Relaxed structures: amorphous Zr50Al27Si17Hf6 oxide

A learned potential made each cell by melting and quenching, and DFT then relaxed it at 0 K.

A cell of the glass, with its volume free (Al10Hf2O67Si6Zr18), relaxed in r2SCAN+rVV10:
103
Lattice="10.826 0 0 0 10.826 0 0 0 10.826" pbc="T T T"
O 6.806 1.808 0.104
Zr 10.254 3.702 0.238
O 1.031 5.024 0.233
O 3.858 9.067 0.154
Al 4.914 10.441 0.168
O 0.868 9.835 0.297
O 10.04 1.431 0.515
O 9.44 5.561 0.696
O 4.274 1.104 0.85
O 1.646 1.254 1.121
Zr 0.122 6.896 1.099
O 3.544 6.594 1.258
O 6.244 4.57 1.351
Al 6.814 2.884 1.529
O 5.779 9.99 1.625
O 8.518 3.134 1.739
O 2.816 3.339 1.677
Zr 4.193 4.8 1.664
Zr 7.7 6.087 1.687
O 8.369 0.274 1.922
O 9.067 7.842 1.872
Zr 4.475 8.142 2.121
O 0.033 3.186 2.183
Zr 1.34 10.286 2.312
Al 9.554 1.695 2.407
O 6.459 7.572 2.391
Al 1.584 2.434 2.627
O 0.577 8.456 2.731
Zr 7.654 9.32 2.655
O 3.292 9.771 2.663
O 5.74 2.339 2.83
Zr 4.612 0.541 2.915
O 0.344 5.962 2.868
O 0.124 0.8 3.176
O 2.658 1.264 3.518
O 4.328 4.755 3.59
O 8.708 5.862 3.608
Zr 10.219 4.398 3.834
O 4.217 7.538 3.953
Zr 10.024 7.537 4.015
O 6.097 10.094 4.082
O 9.159 2.505 4.173
O 8.793 9.105 4.221
O 1.194 3.317 4.321
Zr 4.946 3.288 4.712
O 4.743 1.131 4.923
Si 5.997 0.21 5.415
O 7.237 1.234 5.369
Hf 1.797 1.597 5.422
Si 3.639 7.485 5.44
Si 8.631 1.953 5.603
O 10.68 5.318 5.584
O 2.774 8.841 5.639
O 2.659 6.219 5.654
O 3.241 3.103 5.785
O 0.984 10.532 5.81
O 6.225 4.065 5.854
O 10.275 7.949 6.064
Zr 1.817 4.585 6.32
O 9.654 0.949 6.368
O 4.824 7.472 6.559
O 8.6 3.108 6.755
Si 2.242 9.828 6.808
O 2.891 0.614 6.852
O 0.819 2.722 6.871
O 5.672 10.579 6.908
Zr 10.075 9.833 6.989
O 8.206 5.684 7.227
Al 7.23 4.275 7.257
O 8.225 9.525 7.344
Zr 9.918 6.431 7.398
O 1.075 9.232 7.923
O 3.099 4.529 7.975
O 3.455 9.513 8.04
Zr 10.149 2.258 8.1
O 0.764 5.465 8.097
Si 5.026 7.124 8.122
Al 6.792 10.061 8.193
Al 3.878 0.424 8.321
O 5.562 5.623 8.295
O 6.371 3.379 8.522
O 6.307 8.164 8.619
O 7.604 0.887 8.685
Al 4.696 4.092 8.663
O 4.342 2.132 8.923
O 10.245 0.378 9.035
O 3.604 7.182 9.003
O 9.173 7.524 8.996
Al 6.18 1.809 9.25
O 9.226 3.426 9.381
O 5.424 10.8 9.36
Zr 2.242 5.638 9.53
O 2.477 0.406 9.622
Si 7.704 7.861 9.609
Hf 2.32 8.994 9.696
O 0.935 2.538 9.793
O 7.787 9.427 10.182
O 3.866 4.259 10.328
O 1.27 7.372 10.251
Al 0.696 0.709 10.415
Zr 8.445 0.486 10.543
Zr 2.938 2.305 10.656
O 7.188 6.833 10.7

A cell of the glass, with its volume free (Al10Hf2O67Si6Zr18), relaxed in r2SCAN+rVV10:
103
Lattice="10.6344 0 0 0 10.6344 0 0 0 10.6344" pbc="T T T"
Si 4.08 0.574 0.16
O 8.649 1.543 0.174
Zr 10.467 2.753 0.182
Zr 6.286 8.525 0.244
Si 7.925 5.757 0.319
O 5.229 6.817 0.399
O 1.514 7.024 0.449
O 1.598 3.631 0.588
O 9.489 5.976 0.754
O 3.699 1.905 1.024
Zr 10.358 7.903 1.096
O 8.27 8.875 1.148
O 4.73 10.056 1.106
O 10.517 9.98 1.181
O 3.615 5.346 1.376
Si 2.357 2.62 1.58
O 6.557 2.433 1.671
O 1.163 1.534 1.77
O 9.317 3.479 1.754
O 7.162 5.687 1.756
Al 2.322 6.598 2.097
O 3.681 7.782 2.323
O 6.084 8.342 2.394
Zr 5.129 6.253 2.465
O 1.071 8.266 2.724
Al 4.319 9.357 2.707
Zr 9.529 5.161 2.812
O 0.859 5.679 2.768
Hf 0.846 10.462 2.903
Zr 8.007 2.289 2.991
O 2.727 3.212 3.062
O 9.338 7.323 3.09
Zr 7.853 9.004 3.171
O 2.814 10.264 3.165
O 7.217 0.293 3.353
O 9.767 1.272 3.412
O 5.168 4.108 3.681
O 3.059 6.097 3.843
O 8.057 4.351 3.96
Si 3.99 3.062 4.094
Al 0.097 7.788 4.146
O 10.631 3.785 4.239
O 4.486 1.568 4.422
O 4.94 9.772 4.374
O 10.207 9.471 4.455
Al 0.085 2.107 4.638
O 5.417 6.643 4.591
Al 6.021 0.618 4.672
Zr 1.651 4.911 4.735
O 1.341 0.844 4.852
O 6.989 2.319 4.912
O 7.404 8.21 4.889
Zr 6.5 4.461 5.244
Al 3.682 7.082 5.23
O 0.445 6.542 5.348
O 3.218 3.588 5.415
Zr 3.194 10.427 5.389
O 2.363 8.481 5.542
Si 6.334 7.601 5.941
O 6.871 0.234 6.203
O 9.947 1.748 6.17
O 2.792 6.022 6.4
O 6.801 6.096 6.433
Zr 10.609 10.306 6.423
O 4.751 7.939 6.463
Zr 8.033 1.803 6.745
O 1.174 4.068 6.67
O 8.017 3.87 6.908
Al 1.393 7.317 6.861
O 4.361 0.119 6.955
O 5.316 4.018 6.98
O 10.481 8.387 7.001
O 6.971 8.463 7.304
O 1.669 0.07 7.419
Zr 3.197 4.085 7.518
Zr 10.062 4.658 7.507
O 9.209 10.522 7.848
O 8.641 6.077 7.983
Zr 6.023 10.424 8.074
O 0.576 6.226 8.167
Al 4.259 7.778 8.185
Zr 8.761 8.03 8.224
Hf 6.645 5.117 8.276
O 2.51 7.804 8.339
O 2.627 2.354 8.38
O 7.135 1.672 8.474
O 5.036 6.253 8.592
Si 1.919 0.949 8.786
O 10.16 3.636 9.104
O 5.041 8.966 9.2
O 2.853 5.198 9.279
Al 1.752 6.576 9.409
O 7.515 9.651 9.513
O 0.458 1.089 9.575
O 5.317 0.996 9.84
O 5.33 4.011 9.778
O 10.044 8.466 9.76
O 2.825 0.133 9.879
O 7.5 6.986 9.945
O 7.746 4.414 10.024
Zr 9.35 10.439 10.093
Al 4.327 5.414 10.297
Zr 6.658 2.534 10.365

A cell of the glass, with its volume free (Al10Hf2O67Si6Zr18), relaxed in r2SCAN+rVV10:
103
Lattice="10.8667 0 0 0 10.8667 0 0 0 10.8667" pbc="T T T"
Zr 8.108 9.863 0.224
O 2.897 0.663 0.601
O 8.77 0.866 0.649
Zr 4.044 4.036 0.638
O 2.672 6.029 0.805
Zr 9.837 6.764 0.758
Zr 1.312 1.952 0.996
Hf 7.319 2.258 1.134
Zr 4.645 10.085 1.123
O 2.742 8.636 1.339
O 0.439 0.031 1.521
O 6.167 0.506 1.628
O 5.39 2.944 1.639
O 10.786 5.071 1.654
O 4.987 5.511 1.727
O 2.338 3.548 1.881
Al 1.174 9.328 1.938
Al 1.624 5.161 1.955
O 0.027 7.996 1.955
O 10.531 2.371 2.13
O 8.534 6.803 2.215
O 5.308 8.569 2.245
O 8.692 9.638 2.175
O 7.868 3.856 2.341
Al 9.698 3.906 2.396
Zr 3.885 7.106 2.453
Zr 9.787 0.497 2.926
O 3.899 0.062 3.225
O 8.015 1.539 3.16
O 2.278 5.895 3.431
Zr 5.79 0.936 3.609
Zr 5.773 4.628 3.551
Zr 9.101 8.11 3.641
O 1.428 9.859 3.587
O 5.151 6.535 4.011
O 9.675 3.922 4.102
O 3.579 8.523 4.216
Si 2.888 10.015 4.219
O 6.181 2.687 4.348
Al 7.989 3.166 4.297
O 3.999 4.126 4.339
O 9.423 10.035 4.582
Si 2.615 4.853 4.689
Zr 5.647 8.424 4.682
O 6.327 10.321 4.676
O 10.521 1.418 4.883
O 1.413 3.821 4.916
O 7.238 4.79 4.941
O 10.458 7.328 4.906
O 7.59 7.742 5.013
O 2.854 10.587 5.717
Zr 10.578 3.383 5.871
O 8.528 2.878 5.985
O 2.714 5.767 6.052
Zr 9.791 0.219 6.279
O 9.587 5.345 6.42
Si 10.08 6.906 6.398
Al 7.97 4.485 6.631
O 5.621 8.281 6.656
Al 7.318 7.589 6.919
O 9.056 8.012 7.152
O 0.376 9.899 7.2
Al 2.184 10.065 7.22
O 7.217 5.867 7.44
O 8.12 0.767 7.511
O 6.033 2.555 7.463
Si 3.181 5.252 7.488
O 10.617 1.789 7.559
O 3.218 3.557 7.637
O 0.342 7.036 7.569
O 4.803 5.359 7.67
O 0.699 4.206 7.768
O 5.572 0.043 8.035
O 3.045 8.734 8.039
Si 6.659 1.216 8.122
Al 4.912 3.603 8.166
O 2.384 0.626 8.372
O 8.468 3.703 8.385
Zr 1.546 2.544 8.572
Zr 5.164 9.074 8.626
O 6.881 7.958 8.696
Al 0.621 5.734 8.758
O 2.438 5.904 8.774
Zr 10.494 8.73 8.899
Zr 6.16 6.113 9.217
Hf 9.226 1.58 9.339
O 9.391 10.426 9.387
O 7.106 1.515 9.698
O 5.232 4.107 9.829
Si 8.734 4.465 9.778
O 10.143 5.242 9.834
O 4.615 7.229 9.853
O 0.646 7.153 10.026
O 1.221 9.509 9.964
Al 2.46 10.736 9.957
O 0.267 1.889 10.106
Zr 2.628 7.744 10.09
O 3.807 9.646 10.144
O 2.511 3.074 10.269
O 7.713 5.565 10.39
O 9.112 8.193 10.392
O 6.192 9.625 10.598
O 8.799 3.215 10.815

A cell of the glass, with its volume free (Al8Hf3O64Si6Zr17), relaxed in r2SCAN+rVV10:
98
Lattice="10.5495 0 0 0 10.5495 0 0 0 10.5495" pbc="T T T"
O 6.887 3.129 0.186
Zr 1.915 4.806 0.217
O 4.515 1.739 0.349
O 0.093 5.775 0.481
Al 5.74 7.117 0.537
O 1.298 0.661 0.849
O 9.575 2.341 0.925
Si 0.644 2.157 1.038
O 7.303 7.84 0.956
Al 3.444 0.169 1.126
O 0.557 8.613 1.098
Zr 9.347 7.248 1.255
O 7.661 1.028 1.605
O 8.323 5.317 1.594
O 5.12 10.179 1.636
O 1.698 3.266 1.744
O 2.55 6.079 1.68
Zr 7.039 9.641 1.804
Zr 5.769 2.46 1.919
O 5.124 7.125 2.149
O 4.017 3.624 2.42
O 6.055 4.561 2.379
O 3.277 1.226 2.598
Zr 1.809 7.843 2.63
O 8.961 8.986 2.594
O 3.028 9.367 2.6
Al 8.974 1.767 2.67
O 0.197 1.881 2.946
Si 2.784 2.715 2.86
Si 7.571 4.714 2.949
Zr 4.23 5.65 2.98
O 7.846 3.108 3.127
O 10.393 7.034 3.301
O 5.721 1.383 3.627
O 6.536 9.373 3.729
Hf 4.535 10.175 3.765
Si 9.78 8.488 3.92
O 2.936 6.988 4.01
O 8.644 0.924 4.209
O 0.656 9.203 4.248
O 7.587 5.499 4.335
O 2.332 3.064 4.359
Al 0.523 2.736 4.5
O 10.176 4.215 4.534
O 4.669 5.402 4.947
O 8.814 7.982 5.125
O 3.326 0.524 5.238
Zr 7.164 1.688 5.169
O 4.717 8.722 5.18
O 5.428 3.05 5.559
Zr 10.028 5.821 5.649
Zr 6.813 8.546 5.658
Zr 3.748 7.108 5.84
O 0.699 1.724 5.911
O 1.516 5.958 5.946
O 6.418 0.106 6.142
Zr 3.701 2.267 6.147
Hf 6.401 4.885 6.099
Zr 1.401 10.22 6.093
O 7.821 3.064 6.546
O 5.951 6.899 6.461
O 8.309 5.3 6.823
O 2.461 8.551 6.756
O 10.165 9.882 6.795
O 10.464 4.166 7.201
O 2.504 3.48 7.341
Al 2.014 5.186 7.408
Si 8.875 3.848 7.629
O 10.079 6.944 7.584
O 7.532 8.972 7.581
O 4.536 1.55 7.848
O 3.508 6.25 7.767
O 1.885 0.627 7.87
Zr 0.837 2.27 7.991
O 5.58 4.469 7.97
Zr 9.511 8.758 8.245
Hf 6.189 10.419 8.211
O 4.59 9.378 8.295
O 9.343 2.335 8.429
O 6.847 1.738 8.698
Zr 3.01 8.379 8.769
O 1.326 5.569 8.963
Al 4.756 5.706 9.032
O 0.971 8.724 9.131
Zr 5.134 2.809 9.245
O 8.807 4.682 9.192
Al 10.138 6.035 9.191
O 3.8 4.435 9.919
O 4.37 7.252 9.947
O 9.162 7.408 9.857
O 9.966 10.424 9.877
O 7.209 10.162 10.022
Zr 8.332 1.316 10.062
O 1.084 2.884 10.06
O 6.275 5.731 10.142
O 2.711 9.669 10.425
Al 7.636 4.721 10.535
Si 0.926 9.773 10.471

A cell of the glass, with its volume free (Al10Hf2O67Si6Zr18), relaxed in r2SCAN+rVV10:
103
Lattice="10.9346 0 0 0 10.9346 0 0 0 10.9346" pbc="T T T"
O 7.017 6.288 0.055
O 0.036 7.416 0.241
O 5.35 2.187 0.412
O 9.697 10.348 0.447
Zr 7.648 10.02 0.601
O 1.932 2.989 0.736
Al 1.733 1.235 0.915
O 10.87 5.007 0.95
Zr 8.987 6.135 0.997
O 8.56 8.202 1.165
Zr 3.894 3.443 1.289
O 8.402 3.848 1.266
O 3.431 5.425 1.278
Zr 5.382 6.319 1.272
O 7.559 1.041 1.425
Zr 10.483 3.049 1.377
Zr 1.511 6.288 1.35
O 3.397 0.682 1.453
Zr 10.462 8.852 1.608
O 5.751 4.323 1.751
O 0.333 1.274 1.906
O 1.524 8.142 2.245
O 7.161 9.828 2.663
O 7.835 5.827 2.754
O 10.13 6.94 2.771
Al 7.136 4.19 2.888
O 5.458 7.307 2.906
Si 3.909 0.34 3.053
O 4.557 9.837 3.124
O 3.213 3.241 3.165
Zr 7.255 0.804 3.425
O 10.622 3.432 3.442
O 1.443 5.79 3.441
O 5.089 1.47 3.473
O 10.583 9.417 3.552
O 7.863 2.792 3.743
O 2.603 0.408 3.96
Al 8.909 6.507 4.041
Zr 5.975 8.739 4.076
O 9.092 0.669 4.208
Zr 1.53 3.914 4.189
Zr 0.914 7.785 4.213
O 5.887 4.314 4.337
O 8 8 4.641
Al 10.366 10.502 4.92
Hf 9.527 2.551 5.037
Zr 4.435 2.986 5.029
O 3.306 4.868 5.121
O 8.37 5.216 5.212
O 6.558 10.764 5.208
O 0.166 1.12 5.44
O 10.179 7.26 5.357
O 2.476 2.633 5.523
O 5.73 7.296 5.629
O 1.085 9.518 5.596
O 2.223 7.202 5.766
Hf 2.069 0.691 5.859
Zr 6.538 5.455 5.886
O 0.155 3.749 5.966
Si 8.956 8.185 5.991
O 4.522 9.455 5.989
O 4.353 1.12 6.171
O 9.264 9.777 6.215
Si 2.87 5.815 6.323
Si 5.363 10.807 6.315
O 8.531 1.978 6.69
O 5.371 3.727 6.847
Al 4.593 7.936 6.917
O 4.194 6.173 7.185
O 8.288 7.531 7.278
Al 1.621 8.877 7.26
O 1.922 5.037 7.395
Si 0.81 3.772 7.494
O 1.998 10.628 7.649
Zr 8.402 0.356 7.745
O 6.14 10.673 7.764
O 1.437 2.331 7.923
O 6.724 5.43 7.992
O 0.385 7.894 8.027
O 3.107 8.226 8.023
Si 5.735 4.154 8.415
O 5.571 8.005 8.435
O 10.144 0.23 8.493
O 10.763 4.445 8.568
Al 1.985 0.947 8.89
O 6.709 3.121 9.14
Zr 7.499 7.025 9.084
Zr 0.165 6.368 9.194
Al 5.957 9.572 9.155
Zr 3.703 6.65 9.309
O 4.607 4.757 9.428
O 3.542 1.031 9.581
O 7.565 9.009 9.65
O 7.854 0.667 9.767
O 9.181 6.242 9.813
O 1.965 6.186 10.144
Al 10.198 0.61 10.186
O 1.059 0.57 10.356
O 9.668 2.229 10.65
O 5.584 10.265 10.726
Zr 7.503 2.439 10.83
Al 4.546 0.715 10.889
O 4.488 7.503 10.857

A cell of the glass, with its volume free (Al10Hf2O67Si6Zr18), relaxed in r2SCAN+rVV10:
103
Lattice="10.8285 0 0 0 10.8285 0 0 0 10.8285" pbc="T T T"
O 10.433 8.026 0.032
O 8.778 1.191 0.162
O 8.626 5.857 0.247
O 2.623 8.87 0.24
Zr 4.356 3.961 0.505
O 3.761 5.914 0.619
O 3.622 0.562 0.83
O 6.369 4.636 0.924
O 0.945 5.353 0.86
Al 1.912 1.214 0.994
Zr 2.183 6.961 1.076
O 2.589 2.984 1.167
O 5.329 9.408 1.184
O 9.986 10.106 1.382
Zr 5.519 0.704 1.623
Si 10.068 8.466 1.558
Al 3.498 9.686 1.664
O 0.316 2.025 1.79
O 5.343 2.643 1.963
Hf 9.268 1.249 2.056
Zr 1.136 3.972 2.303
O 8.698 8.057 2.299
O 1.864 10.671 2.288
O 0.48 7.841 2.401
O 3.303 8.074 2.546
O 7.447 0.248 2.632
O 10.117 4.567 2.629
O 8.092 2.906 2.66
Al 6.24 3.94 2.835
O 4.802 4.992 2.934
O 2.091 5.793 3.014
O 4.392 10.544 3.144
O 7.577 5.251 3.316
Si 8.821 4.154 3.443
Al 8.183 6.94 3.528
Zr 3.919 6.557 3.727
O 9.925 0.241 3.84
Zr 1.262 0.168 4.114
Zr 0.677 7.042 4.32
O 0.846 2.145 4.417
O 7.233 8.132 4.423
Zr 8.046 10.189 4.353
O 9.544 6.473 4.497
O 6.038 3.222 4.713
Si 4.53 10.08 4.663
O 0.85 9.093 4.761
O 9.18 3.698 4.943
O 4.61 8.485 4.95
O 0.755 4.949 5.144
O 5.987 10.635 5.203
O 5.381 6.096 5.254
O 3.188 10.749 5.34
O 8.2 1.113 5.424
O 3.358 4.206 5.369
O 2.57 6.697 5.351
Al 5.079 4.417 5.61
Al 6.041 7.64 5.593
Zr 10.103 1.978 5.691
Si 2.184 5.169 5.862
Zr 6.361 1.713 6.145
O 8.98 9.444 6.101
O 0.111 7.201 6.385
O 0.654 0.469 6.476
Zr 9.777 5.345 6.456
O 7.821 5.313 6.745
Hf 0.186 9.132 6.734
O 4.513 1.728 7.056
O 10.459 3.302 7.151
Zr 2.802 0.499 7.346
O 6.534 7.893 7.254
O 5.273 4.212 7.367
O 7.382 2.684 7.523
O 1.958 5.182 7.461
O 1.951 9.31 7.722
O 6.962 0.225 7.865
Zr 7.939 9.37 7.868
Al 7.009 4.382 7.973
O 2.37 2.262 8.28
O 3.94 6.816 8.259
Al 4.156 3.035 8.356
O 9.844 5.955 8.352
O 9.965 9.271 8.451
Al 5.665 7.065 8.575
O 9.504 1.101 8.692
Si 2.764 5.747 8.742
O 3.881 10.537 8.771
Zr 0.343 2.395 8.882
Zr 3.24 8.753 9.198
O 6.549 5.757 9.285
Zr 7.464 1.669 9.389
O 3.401 4.414 9.384
O 5.358 8.458 9.54
O 7.809 3.759 9.626
O 1.799 6.728 9.617
O 5.237 2.806 9.776
O 10.79 3.869 9.946
O 7.94 9.387 9.938
Zr 10.003 10.41 10.142
Zr 10.419 5.918 10.159
O 0.904 0.749 10.299
O 6.302 0.485 10.59
Si 7.372 5.027 10.572
Al 6.277 9.529 10.573
